Relaxed structures from a DFT study of interstitial Rh in Rh2Si (Pnma)

They can include metastable forms and reference structures, such as a clean host or a free molecule. Learned potentials proposed many of the starting structures, and made any amorphous part.

A periodic cell (64 Rh and 32 Si atoms), relaxed in r2SCAN:
96
Lattice="-10.9202 0 0 -5.4601 -7.8453 -7.3621 5.4601 -7.8453 7.3621" pbc="T T T"
Rh -13.509 -8.826 -5.92
Rh -8.049 -8.826 -5.92
Rh -10.779 -8.826 -5.123
Rh -5.319 -8.826 -5.123
Si -12.142 -10.787 -4.462
Si -6.682 -10.787 -4.462
Si -12.142 -6.865 -4.462
Si -6.682 -6.865 -4.462
Rh -9.057 -10.787 -4.198
Rh -3.597 -10.787 -4.198
Rh -9.057 -6.865 -4.198
Rh -3.596 -6.865 -4.198
Rh -12.784 -8.826 -3.164
Rh -7.324 -8.826 -3.164
Rh -12.784 -4.903 -3.164
Rh -7.324 -4.903 -3.164
Si -9.699 -8.826 -2.901
Si -4.239 -8.826 -2.901
Si -9.699 -4.903 -2.901
Si -4.239 -4.903 -2.901
Rh -11.061 -10.787 -2.239
Rh -5.601 -10.787 -2.239
Rh -11.061 -6.865 -2.239
Rh -5.601 -6.865 -2.239
Rh -11.061 -2.942 -2.239
Rh -5.601 -2.942 -2.239
Rh -8.331 -10.787 -1.442
Rh -2.871 -10.787 -1.442
Rh -8.331 -6.865 -1.442
Rh -2.871 -6.865 -1.442
Rh -8.331 -2.942 -1.442
Rh -2.871 -2.942 -1.442
Si -6.968 -12.749 -0.781
Si -1.508 -12.749 -0.781
Si -6.968 -8.826 -0.781
Si -1.508 -8.826 -0.781
Si -6.969 -4.903 -0.781
Si -1.508 -4.903 -0.781
Si -6.968 -0.981 -0.781
Si -1.508 -0.981 -0.781
Rh -10.054 -12.749 -0.517
Rh -4.594 -12.749 -0.517
Rh -10.054 -8.826 -0.517
Rh -4.594 -8.826 -0.517
Rh -10.054 -4.903 -0.517
Rh -4.594 -4.903 -0.517
Rh -10.054 -0.981 -0.517
Rh -4.594 -0.981 -0.517
Rh -6.327 -14.71 0.517
Rh -0.867 -14.71 0.517
Rh -6.327 -10.787 0.517
Rh -0.867 -10.787 0.517
Rh -6.327 -6.865 0.517
Rh -0.867 -6.865 0.517
Rh -6.327 -2.942 0.517
Rh -0.867 -2.942 0.517
Si -9.412 -14.71 0.781
Si -3.952 -14.71 0.781
Si -9.412 -10.787 0.781
Si -3.952 -10.787 0.781
Si -9.412 -6.865 0.781
Si -3.952 -6.865 0.781
Si -9.412 -2.942 0.781
Si -3.952 -2.942 0.781
Rh -8.049 -12.749 1.442
Rh -2.589 -12.749 1.442
Rh -8.049 -8.826 1.442
Rh -2.589 -8.826 1.442
Rh -8.049 -4.903 1.442
Rh -2.589 -4.903 1.442
Rh -5.319 -12.749 2.239
Rh 0.141 -12.749 2.239
Rh -5.319 -8.826 2.239
Rh 0.141 -8.826 2.239
Rh -5.319 -4.903 2.239
Rh 0.141 -4.903 2.239
Si -6.682 -10.787 2.9
Si -1.222 -10.787 2.9
Si -6.682 -6.865 2.9
Si -1.222 -6.865 2.9
Rh -3.597 -10.787 3.164
Rh 1.863 -10.787 3.164
Rh -3.596 -6.865 3.164
Rh 1.863 -6.865 3.164
Rh -7.324 -8.826 4.198
Rh -1.863 -8.826 4.198
Rh -7.324 -4.903 4.198
Rh -1.863 -4.903 4.198
Si -4.239 -8.826 4.462
Si 1.222 -8.826 4.462
Si -4.239 -4.903 4.462
Si 1.222 -4.903 4.462
Rh -5.601 -6.865 5.123
Rh -0.141 -6.865 5.123
Rh -2.871 -6.865 5.92
Rh 2.589 -6.865 5.92

A periodic cell (65 Rh and 32 Si atoms), relaxed in r2SCAN:
97
Lattice="-10.9202 0 0 -5.4601 -7.8453 -7.3621 5.4601 -7.8453 7.3621" pbc="T T T"
Rh -8.042 -8.873 -5.93
Rh -13.502 -8.79 -5.89
Rh -10.795 -8.832 -5.139
Rh -5.291 -8.739 -5.039
Si -6.716 -6.886 -4.49
Si -12.108 -6.836 -4.466
Si -12.124 -10.788 -4.418
Si -6.748 -10.788 -4.309
Rh -9.108 -10.788 -4.165
Rh -3.589 -10.788 -4.23
Rh -9.063 -6.911 -4.193
Rh -3.52 -6.813 -4.196
Rh -12.743 -8.796 -3.165
Rh -7.29 -4.918 -3.209
Rh -12.739 -4.796 -3.182
Rh -7.351 -8.822 -3.141
Si -9.732 -8.827 -2.89
Si -4.18 -8.801 -2.92
Si -9.624 -4.955 -2.9
Si -4.206 -4.922 -2.85
Rh -5.571 -10.788 -2.253
Rh -5.58 -6.877 -2.287
Rh -11.069 -10.788 -2.192
Rh -11.056 -6.814 -2.239
Rh -5.673 -2.942 -2.134
Rh -2.851 -10.788 -1.551
Rh -11.415 -2.942 -1.602
Rh -8.442 -2.942 -1.623
Rh -8.34 -6.854 -1.456
Rh -8.332 -10.788 -1.399
Rh -2.861 -6.799 -1.448
Rh -3.048 -2.942 -1.398
Si -1.5 -12.788 -0.803
Si -6.933 -12.74 -0.804
Si -6.933 -8.835 -0.804
Si -1.501 -8.787 -0.803
Si -7.042 -4.882 -0.821
Si -7.042 -1.002 -0.821
Si -1.546 -4.869 -0.728
Si -1.546 -1.016 -0.728
Rh -4.555 -12.78 -0.569
Rh -4.555 -8.796 -0.569
Rh -10.07 -12.771 -0.524
Rh -10.07 -8.805 -0.524
Rh -10.015 -4.885 -0.484
Rh -4.668 -4.899 -0.497
Rh -10.015 -1 -0.484
Rh -4.668 -0.986 -0.497
Rh -6.188 -10.788 0.441
Rh -0.825 -14.787 0.481
Rh -6.377 -14.725 0.452
Rh -0.987 -10.788 0.54
Rh -6.377 -6.851 0.452
Rh -0.825 -6.789 0.481
Rh -6.448 -2.942 0.513
Si -3.823 -10.788 0.585
Si -9.159 -2.942 0.705
Si -4.002 -14.767 0.772
Si -9.396 -14.726 0.786
Si -9.508 -10.788 0.77
Si -9.397 -6.849 0.786
Si -4.002 -6.809 0.772
Si -4.058 -2.942 0.839
Rh -0.595 -2.942 0.884
Rh -2.548 -12.952 1.353
Rh -8.032 -12.705 1.381
Rh -8.032 -8.87 1.381
Rh -2.548 -8.624 1.353
Rh -2.582 -4.857 1.432
Rh -8.042 -4.94 1.472
Rh -5.275 -12.92 2.121
Rh -5.275 -8.656 2.121
Rh 0.167 -12.85 2.189
Rh 0.167 -8.725 2.189
Rh -5.335 -4.898 2.223
Rh 0.169 -4.991 2.323
Si -7.085 -10.788 2.528
Rh -2.947 -10.788 2.699
Si -6.649 -6.894 2.896
Si -1.256 -6.844 2.872
Si -0.714 -10.788 2.963
Rh 1.675 -10.788 3.22
Rh 1.94 -6.917 3.167
Rh -3.603 -6.819 3.169
Rh -5.152 -10.788 3.607
Rh -7.279 -8.934 4.18
Rh -1.83 -8.812 4.153
Rh -7.283 -4.934 4.197
Rh -1.891 -4.908 4.221
Si 1.28 -4.929 4.442
Si -4.164 -8.775 4.462
Si 1.254 -8.808 4.512
Si -4.272 -4.903 4.472
Rh -5.596 -6.916 5.123
Rh -0.12 -6.853 5.075
Rh -2.88 -6.876 5.906
Rh 2.599 -6.931 5.914

A periodic cell (65 Rh and 32 Si atoms), relaxed in r2SCAN:
97
Lattice="-10.9202 0 0 -5.4601 -7.8453 -7.3621 5.4601 -7.8453 7.3621" pbc="T T T"
Rh -13.532 -8.814 -5.94
Rh -8.033 -8.812 -5.902
Rh -5.317 -8.836 -5.226
Rh -10.773 -8.838 -5.03
Si -6.542 -10.867 -4.477
Si -12.215 -10.815 -4.488
Si -6.631 -6.862 -4.49
Si -12.231 -6.863 -4.445
Rh -8.926 -10.883 -4.274
Rh -3.742 -10.87 -4.238
Rh -3.688 -6.862 -4.245
Rh -8.971 -6.862 -4.12
Rh -13.14 -8.959 -3.273
Rh -13.14 -4.768 -3.273
Rh -7.106 -8.867 -3.182
Rh -7.106 -4.858 -3.183
Si -9.329 -9.067 -2.961
Si -9.329 -4.657 -2.96
Si -4.486 -8.853 -2.933
Si -4.487 -4.871 -2.932
Rh -11.079 -10.778 -2.306
Rh -11.121 -7.994 -2.346
Rh -11.12 -5.732 -2.347
Rh -11.079 -2.947 -2.306
Rh -5.585 -10.881 -2.176
Rh -5.587 -6.863 -2.189
Rh -5.585 -2.844 -2.176
Rh -8.299 -10.834 -1.481
Rh -8.322 -6.863 -1.475
Rh -2.92 -6.862 -1.463
Rh -8.299 -2.89 -1.48
Rh -2.914 -10.84 -1.443
Rh -2.914 -2.886 -1.442
Si -6.937 -12.792 -0.775
Si -1.53 -12.735 -0.763
Si -1.666 -8.89 -0.765
Si -1.663 -4.835 -0.765
Si -1.53 -0.99 -0.762
Si -6.937 -0.932 -0.775
Si -7.04 -8.843 -0.727
Si -7.04 -4.882 -0.727
Rh -10.075 -12.744 -0.57
Rh -10.075 -0.98 -0.57
Rh -4.585 -12.784 -0.452
Rh -4.62 -8.848 -0.509
Rh -4.621 -4.877 -0.509
Rh -4.584 -0.941 -0.452
Rh -9.876 -8.894 -0.368
Rh -9.876 -4.83 -0.369
Rh -0.777 -6.863 0.324
Rh -0.872 -14.707 0.489
Rh -6.34 -10.81 0.529
Rh -0.865 -10.758 0.487
Rh -6.364 -6.863 0.517
Rh -0.865 -2.966 0.487
Rh -6.34 -2.915 0.529
Rh -6.318 -14.708 0.573
Si -9.428 -14.708 0.731
Si -9.376 -10.851 0.761
Si -3.965 -10.795 0.779
Si -9.331 -6.862 0.782
Si -4.002 -6.862 0.763
Si -9.376 -2.873 0.761
Si -3.965 -2.93 0.778
Si -3.941 -14.708 0.866
Rh -8.072 -12.755 1.421
Rh -2.566 -8.739 1.405
Rh -2.566 -4.986 1.403
Rh -2.573 -12.758 1.459
Rh -7.992 -8.838 1.528
Rh -7.992 -4.888 1.528
Rh 0.143 -12.733 2.136
Rh -5.306 -8.822 2.239
Rh 0.129 -8.713 2.191
Rh 0.128 -5.012 2.191
Rh -5.306 -4.903 2.239
Rh -5.313 -12.733 2.331
Si -1.262 -6.863 2.792
Si -6.755 -10.756 2.874
Si -1.082 -10.703 2.886
Si -6.664 -6.863 2.908
Rh -3.466 -10.688 3.089
Rh 1.719 -10.701 3.125
Rh -3.611 -6.862 3.163
Rh 1.886 -6.863 3.181
Rh -7.332 -8.819 4.217
Rh -1.82 -8.772 4.192
Rh -1.819 -4.953 4.191
Rh -7.333 -4.907 4.216
Si -4.214 -8.818 4.442
Si -4.214 -4.907 4.442
Si 1.207 -8.775 4.488
Si 1.207 -4.95 4.487
Rh -5.601 -6.862 5.103
Rh -0.129 -6.862 5.146
Rh -2.861 -6.862 5.925
Rh 2.588 -6.862 5.939

A periodic cell (65 Rh and 32 Si atoms), relaxed in r2SCAN:
97
Lattice="-10.9202 0 0 -5.4601 -7.8453 -7.3621 5.4601 -7.8453 7.3621" pbc="T T T"
Rh -13.476 -9.016 -6
Rh -8.043 -8.769 -5.944
Rh -5.295 -8.951 -5.219
Rh -10.754 -8.917 -5.145
Si -7.052 -6.865 -4.777
Rh -13.923 -6.865 -4.638
Si -12.18 -10.786 -4.488
Si -6.648 -10.769 -4.44
Si -11.666 -6.865 -4.378
Rh -8.997 -10.767 -4.2
Rh -3.638 -10.793 -4.132
Rh -9.235 -6.865 -4.124
Rh -5.169 -6.865 -3.615
Rh -12.761 -8.818 -3.183
Rh -12.761 -4.912 -3.183
Rh -7.26 -8.73 -3.135
Rh -7.26 -5 -3.135
Si -4.171 -8.864 -2.864
Si -4.171 -4.866 -2.864
Si -9.65 -8.848 -2.835
Si -9.65 -4.882 -2.835
Rh -11.035 -10.775 -2.278
Rh -11.035 -2.955 -2.278
Rh -5.605 -10.764 -2.219
Rh -5.605 -2.966 -2.219
Rh -11.127 -6.865 -2.111
Rh -2.853 -10.815 -1.465
Rh -2.979 -6.865 -1.506
Rh -2.853 -2.915 -1.465
Rh -8.324 -10.745 -1.43
Rh -8.48 -6.865 -1.407
Rh -5.853 -6.865 -1.395
Rh -8.324 -2.985 -1.43
Si -1.5 -12.755 -0.784
Si -6.948 -12.734 -0.806
Si -1.582 -8.792 -0.789
Si -1.582 -4.938 -0.789
Si -6.948 -0.996 -0.806
Si -1.5 -0.975 -0.784
Si -6.993 -8.853 -0.709
Si -6.993 -4.877 -0.709
Rh -10.038 -12.727 -0.563
Rh -10.038 -1.003 -0.563
Rh -4.589 -12.756 -0.534
Rh -4.499 -8.89 -0.477
Rh -10.114 -8.827 -0.478
Rh -10.114 -4.903 -0.478
Rh -4.499 -4.84 -0.477
Rh -4.59 -0.974 -0.534
Rh -0.77 -14.71 0.461
Rh -6.236 -10.775 0.481
Rh -0.963 -10.763 0.49
Rh -0.92 -6.865 0.541
Rh -6.236 -2.955 0.481
Rh -0.963 -2.967 0.49
Si -9.321 -14.71 0.607
Rh -6.421 -14.71 0.554
Si -4.025 -14.71 0.773
Si -9.54 -10.8 0.784
Si -3.882 -10.808 0.792
Si -9.476 -6.865 0.814
Si -4.139 -6.865 0.782
Si -9.54 -2.93 0.784
Si -3.883 -2.922 0.792
Rh -6.896 -6.865 0.902
Rh -2.583 -12.807 1.418
Rh -8.016 -12.559 1.362
Rh -8.094 -9.065 1.472
Rh -2.597 -8.791 1.478
Rh -2.597 -4.938 1.478
Rh -8.094 -4.666 1.472
Rh 0.164 -12.624 2.143
Rh -5.294 -12.658 2.217
Rh -5.327 -8.82 2.224
Rh -5.326 -4.91 2.224
Rh 0.137 -8.818 2.26
Rh 0.137 -4.912 2.26
Si -6.72 -10.789 2.874
Si -1.187 -10.806 2.922
Si -1.263 -6.865 2.911
Si -6.519 -6.865 3.132
Rh 1.991 -6.865 3.088
Rh -3.537 -10.808 3.162
Rh 1.822 -10.782 3.23
Rh -3.64 -6.865 3.159
Rh -7.303 -8.847 4.205
Rh -1.863 -8.842 4.198
Rh -7.303 -4.883 4.205
Rh -1.863 -4.888 4.198
Si -4.234 -8.861 4.423
Si -4.234 -4.869 4.423
Si 1.242 -8.786 4.455
Si 1.241 -4.944 4.455
Rh -0.113 -6.865 5.082
Rh -5.554 -6.865 5.188
Rh -2.839 -6.865 5.85
Rh 2.602 -6.865 5.923

A periodic cell (65 Rh and 32 Si atoms), relaxed in r2SCAN:
97
Lattice="-10.9202 0 0 -5.4601 -7.8453 -7.3621 5.4601 -7.8453 7.3621" pbc="T T T"
Rh -13.479 -9.024 -5.999
Rh -8.042 -8.778 -5.971
Rh -5.285 -8.991 -5.231
Rh -10.764 -8.923 -5.163
Si -7.095 -6.86 -4.825
Rh -13.878 -6.861 -4.653
Si -12.187 -10.804 -4.48
Si -6.658 -10.753 -4.456
Si -11.644 -6.86 -4.389
Rh -3.613 -10.828 -4.183
Rh -8.99 -10.731 -4.185
Rh -9.255 -6.86 -4.132
Rh -5.162 -6.86 -3.743
Rh -12.76 -8.835 -3.199
Rh -7.289 -8.714 -3.172
Rh -7.289 -5.006 -3.172
Rh -12.76 -4.885 -3.199
Si -4.174 -8.873 -2.889
Si -4.174 -4.848 -2.889
Si -9.676 -8.84 -2.84
Si -9.676 -4.881 -2.84
Rh -11.05 -10.795 -2.277
Rh -11.05 -2.926 -2.277
Rh -5.606 -10.732 -2.229
Rh -5.606 -2.988 -2.229
Rh -11.143 -6.86 -2.124
Rh -5.965 -6.86 -1.591
Rh -2.993 -6.86 -1.613
Rh -2.89 -10.771 -1.445
Rh -8.331 -10.717 -1.438
Rh -8.519 -6.86 -1.388
Rh -8.331 -3.004 -1.438
Rh -2.89 -2.949 -1.445
Si -1.483 -12.753 -0.794
Si -6.971 -12.705 -0.793
Si -1.592 -8.8 -0.811
Si -1.592 -4.92 -0.811
Si -6.971 -1.016 -0.793
Si -1.483 -0.968 -0.794
Si -7.017 -8.787 -0.717
Si -7.017 -4.934 -0.717
Rh -10.025 -12.714 -0.559
Rh -10.025 -1.007 -0.559
Rh -4.62 -12.723 -0.514
Rh -10.138 -8.817 -0.487
Rh -4.565 -8.803 -0.473
Rh -10.138 -4.904 -0.488
Rh -4.565 -4.918 -0.473
Rh -4.62 -0.998 -0.514
Rh -0.739 -14.706 0.45
Rh -0.927 -10.769 0.463
Rh -6.296 -10.706 0.492
Rh -0.998 -6.86 0.523
Rh -6.296 -3.014 0.492
Rh -0.927 -2.952 0.463
Si -9.294 -14.706 0.595
Rh -6.457 -14.706 0.55
Si -3.71 -6.86 0.717
Si -4.057 -14.706 0.78
Si -3.947 -10.767 0.796
Si -9.472 -10.727 0.782
Si -9.528 -6.86 0.849
Si -9.472 -2.994 0.782
Si -3.947 -2.954 0.797
Rh -6.066 -6.86 0.896
Rh -2.582 -12.788 1.391
Rh -8.018 -12.542 1.363
Rh -8.052 -8.775 1.443
Rh -8.052 -4.946 1.443
Rh -2.592 -8.858 1.482
Rh -2.592 -4.863 1.482
Rh 0.175 -12.575 2.131
Rh -5.303 -12.643 2.199
Rh 0.115 -8.816 2.233
Rh 0.115 -4.904 2.233
Rh -5.301 -8.91 2.334
Rh -5.301 -4.811 2.334
Si -6.726 -10.762 2.882
Si -1.198 -10.813 2.906
Si -1.214 -6.86 2.954
Si -6.759 -6.86 3.064
Rh -3.598 -6.86 3.142
Rh -3.53 -10.835 3.177
Rh 1.847 -10.738 3.179
Rh 1.802 -6.86 3.208
Rh -1.832 -8.852 4.207
Rh -7.361 -8.826 4.231
Rh -7.361 -4.895 4.231
Rh -1.832 -4.868 4.207
Si -4.19 -8.847 4.452
Si 1.178 -8.821 4.482
Si -4.189 -4.873 4.453
Si 1.178 -4.899 4.482
Rh -5.581 -6.86 5.119
Rh -0.158 -6.86 5.181
Rh -2.861 -6.86 5.821
Rh 2.578 -6.86 5.973

A periodic cell (65 Rh and 32 Si atoms), relaxed in r2SCAN:
97
Lattice="-10.9202 0 0 -5.4601 -7.8453 -7.3621 5.4601 -7.8453 7.3621" pbc="T T T"
Rh -13.49 -8.79 -5.904
Rh -8.069 -8.792 -5.94
Rh -10.774 -8.815 -5.226
Rh -5.309 -8.816 -5.031
Si -12 -10.845 -4.478
Si -6.752 -10.793 -4.489
Si -12.088 -6.841 -4.49
Si -6.767 -6.84 -4.445
Rh -3.463 -10.86 -4.273
Rh -9.199 -10.847 -4.238
Rh -9.145 -6.84 -4.245
Rh -3.507 -6.841 -4.12
Rh -7.677 -8.936 -3.274
Rh -7.677 -4.744 -3.274
Rh -12.563 -8.845 -3.183
Rh -12.563 -4.836 -3.183
Si -3.865 -9.045 -2.959
Si -3.866 -4.636 -2.962
Si -9.944 -8.831 -2.933
Si -9.943 -4.849 -2.933
Rh -5.617 -10.756 -2.307
Rh -5.658 -7.97 -2.349
Rh -5.658 -5.708 -2.346
Rh -5.616 -2.924 -2.307
Rh -11.042 -10.859 -2.176
Rh -11.044 -6.84 -2.189
Rh -11.043 -2.822 -2.176
Rh -2.836 -10.812 -1.48
Rh -8.377 -6.84 -1.464
Rh -2.859 -6.842 -1.475
Rh -2.836 -2.868 -1.482
Rh -8.371 -10.817 -1.443
Rh -8.371 -2.863 -1.442
Si -1.473 -12.77 -0.776
Si -6.987 -12.713 -0.762
Si -7.121 -8.868 -0.765
Si -7.125 -4.813 -0.765
Si -6.986 -0.968 -0.763
Si -1.475 -0.91 -0.776
Si -1.576 -8.821 -0.727
Si -1.578 -4.86 -0.727
Rh -4.613 -12.722 -0.571
Rh -4.611 -0.958 -0.571
Rh -10.041 -12.762 -0.452
Rh -10.077 -8.825 -0.51
Rh -10.078 -4.855 -0.51
Rh -10.042 -0.919 -0.452
Rh -4.414 -8.873 -0.37
Rh -4.411 -4.808 -0.369
Rh -6.234 -6.839 0.323
Rh -6.329 -14.686 0.488
Rh -0.876 -10.788 0.529
Rh -6.323 -10.736 0.487
Rh -0.901 -6.84 0.517
Rh -6.321 -2.945 0.486
Rh -0.878 -2.893 0.528
Rh -0.855 -14.685 0.572
Si -3.965 -14.685 0.73
Si -9.421 -10.773 0.778
Si -3.914 -10.829 0.761
Si -9.459 -6.84 0.762
Si -3.868 -6.841 0.782
Si -9.423 -2.908 0.779
Si -3.912 -2.851 0.76
Si -9.398 -14.686 0.866
Rh -2.609 -12.733 1.421
Rh -8.023 -8.716 1.404
Rh -8.023 -4.963 1.404
Rh -8.03 -12.737 1.46
Rh -2.529 -8.816 1.526
Rh -2.529 -4.866 1.528
Rh -5.314 -12.712 2.136
Rh 0.157 -8.8 2.239
Rh -5.329 -8.691 2.19
Rh -5.329 -4.99 2.19
Rh 0.157 -4.88 2.239
Rh 0.15 -12.711 2.331
Si -6.719 -6.84 2.791
Si -6.538 -10.681 2.886
Si -1.292 -10.733 2.873
Si -1.201 -6.84 2.907
Rh -3.74 -10.678 3.124
Rh 1.998 -10.665 3.088
Rh -3.571 -6.84 3.181
Rh 1.852 -6.84 3.163
Rh -1.87 -8.796 4.215
Rh -7.276 -8.75 4.191
Rh -7.276 -4.93 4.191
Rh -1.87 -4.884 4.216
Si 1.25 -8.796 4.441
Si 1.25 -4.884 4.442
Si -4.251 -8.752 4.487
Si -4.251 -4.928 4.487
Rh -5.586 -6.84 5.146
Rh -0.138 -6.841 5.102
Rh -2.869 -6.841 5.938
Rh 2.602 -6.84 5.924

A periodic cell (65 Rh and 32 Si atoms), relaxed in r2SCAN:
97
Lattice="-10.9202 0 0 -5.4601 -7.8453 -7.3621 5.4601 -7.8453 7.3621" pbc="T T T"
Rh -13.545 -8.835 -5.992
Rh -8.068 -8.898 -5.944
Rh -10.784 -8.858 -5.161
Rh -5.344 -8.913 -5.153
Si -12.082 -10.83 -4.526
Si -12.191 -6.877 -4.509
Si -6.703 -6.925 -4.508
Si -6.658 -10.844 -4.433
Rh -3.649 -6.916 -4.274
Rh -9.11 -10.827 -4.188
Rh -3.536 -10.813 -4.203
Rh -9.054 -6.907 -4.229
Rh -12.747 -8.861 -3.253
Rh -12.936 -4.924 -3.264
Rh -7.379 -8.924 -3.224
Rh -7.217 -4.924 -3.165
Si -4.381 -4.924 -3.121
Si -9.727 -8.863 -2.919
Si -4.202 -8.903 -2.933
Si -9.616 -4.924 -2.935
Rh -5.656 -7.088 -2.352
Rh -5.656 -2.76 -2.352
Rh -5.622 -10.855 -2.272
Rh -11.092 -6.842 -2.324
Rh -11.092 -3.007 -2.324
Rh -11.082 -10.772 -2.233
Rh -2.929 -7.056 -1.584
Rh -2.929 -2.793 -1.584
Rh -2.869 -10.814 -1.482
Rh -8.371 -6.987 -1.516
Rh -8.371 -2.861 -1.516
Rh -8.373 -10.72 -1.381
Si -1.119 -4.924 -1.177
Rh -5.257 -4.924 -1.006
Si -1.54 -12.77 -0.761
Si -6.948 -8.868 -0.833
Si -1.556 -8.818 -0.809
Si -6.948 -0.981 -0.833
Si -1.556 -1.031 -0.809
Si -6.915 -12.77 -0.652
Si -7.49 -4.924 -0.742
Rh -10.076 -12.77 -0.573
Rh -4.556 -12.77 -0.507
Rh -4.601 -8.893 -0.536
Rh -10.144 -8.795 -0.538
Rh -9.879 -4.924 -0.485
Rh -10.144 -1.054 -0.538
Rh -4.601 -0.956 -0.536
Rh -3.051 -4.924 -0.097
Rh -6.375 -6.9 0.448
Rh -6.375 -2.949 0.448
Rh -0.922 -14.762 0.492
Rh -6.313 -14.735 0.516
Rh -6.313 -10.804 0.516
Rh -0.922 -10.778 0.492
Rh -0.925 -6.778 0.475
Rh -0.925 -3.07 0.475
Si -9.485 -14.757 0.738
Si -9.485 -10.783 0.737
Si -3.932 -14.73 0.767
Si -3.932 -10.809 0.767
Si -9.458 -6.904 0.807
Si -4.04 -6.937 0.757
Si -9.458 -2.945 0.807
Si -4.04 -2.912 0.757
Rh -8.093 -12.77 1.404
Rh -8.085 -8.859 1.37
Rh -2.608 -8.796 1.418
Rh -2.596 -12.77 1.466
Rh -7.992 -4.924 1.523
Rh -5.222 -4.924 2.034
Rh 0.107 -12.77 2.106
Rh -2.249 -4.924 2.055
Rh -5.324 -8.836 2.201
Rh 0.117 -8.781 2.209
Rh -5.332 -12.77 2.258
Rh 0.305 -4.924 2.259
Si -6.622 -6.864 2.836
Si -6.731 -10.817 2.853
Si -1.243 -10.769 2.854
Si -1.198 -6.85 2.929
Rh -3.594 -10.787 3.133
Rh 1.81 -10.778 3.088
Rh -3.65 -6.866 3.174
Rh 1.924 -6.881 3.16
Rh -7.287 -8.833 4.109
Rh -1.919 -8.77 4.139
Rh -7.216 -4.924 4.17
Si -4.268 -8.831 4.443
Si 1.258 -8.791 4.429
Si -4.505 -4.924 4.363
Rh -2.15 -4.924 4.542
Si 1.313 -4.924 4.496
Rh -5.622 -6.922 5.129
Rh -0.162 -6.838 5.09
Rh 2.591 -6.88 5.88
Rh -2.913 -6.973 5.981
